Relaxed point defects in TaNbC (Pnma)

Each is one defect in a periodic cell, named by the atoms that it adds and removes. Nearby atoms may have rearranged, and its site needn't be the most stable one. Unless it was free, the lattice is the bulk crystal's, which may come from another functional.

One C vacancy (C23Nb24Ta24), relaxed in r2SCAN:
71
Lattice="0 0 -9.9061 0 9.2425 4.953 10.9403 0 0" pbc="T T T"
Ta 0.48 0.77 -8.66
Ta 6.023 0.77 -8.616
Nb 3.216 2.274 -8.605
C 9.597 0.77 -7.463
C 9.601 3.854 -7.466
C 1.345 2.309 -7.394
Nb 7.697 0.77 -6.271
Nb 7.697 3.85 -6.267
Ta 4.969 2.313 -6.188
Ta 10.445 2.314 -6.19
Ta 4.975 5.402 -6.187
Ta 10.449 5.393 -6.193
Nb 2.224 0.77 -6.108
Nb 2.237 3.855 -6.124
Nb 2.244 6.939 -6.12
C 6.804 2.315 -4.992
C 6.809 5.395 -4.992
C 6.804 8.481 -4.991
C 4.132 0.77 -4.917
C 4.13 3.853 -4.915
C 4.128 6.961 -4.923
Nb 8.707 2.312 -3.786
Nb 8.705 5.388 -3.783
Nb 8.71 8.466 -3.786
Ta 0.497 0.77 -3.704
Ta 5.968 0.77 -3.729
Ta 0.498 3.854 -3.711
Ta 5.961 3.861 -3.718
Ta 0.497 6.933 -3.711
Ta 5.95 6.957 -3.73
Nb 3.216 8.509 -3.652
Nb 3.245 2.314 -3.641
Nb 3.241 5.413 -3.646
C 9.598 0.77 -2.515
C 9.604 3.849 -2.511
C 9.601 6.929 -2.513
C 1.347 2.306 -2.435
C 1.342 5.391 -2.442
C 1.345 8.474 -2.441
Nb 7.694 0.77 -1.302
Ta 5 2.314 -1.288
Nb 7.708 3.844 -1.301
Nb 7.697 6.933 -1.314
Ta 10.445 2.31 -1.243
Nb 2.244 3.844 -1.167
Ta 4.975 5.381 -1.234
Ta 10.449 5.39 -1.24
Nb 2.237 6.928 -1.171
Ta 4.969 8.47 -1.235
Ta 10.445 8.469 -1.237
Nb 2.2 0.77 -1.137
C 6.804 2.302 -0.038
C 4.128 3.822 0.03
C 6.809 5.388 -0.039
C 4.13 6.93 0.038
C 6.804 8.468 -0.039
Nb 8.71 2.317 1.167
Ta 0.497 3.849 1.242
Ta 5.95 3.826 1.223
Nb 8.705 5.395 1.17
Ta 0.498 6.929 1.242
Ta 5.961 6.922 1.235
Nb 8.707 8.471 1.167
Nb 3.241 5.37 1.307
Nb 3.245 8.469 1.312
C 9.604 6.934 2.442
C 1.342 5.392 2.511
C 1.347 8.477 2.518
Nb 7.708 6.939 3.652
Ta 5 8.469 3.665
Ta 10.445 8.473 3.71
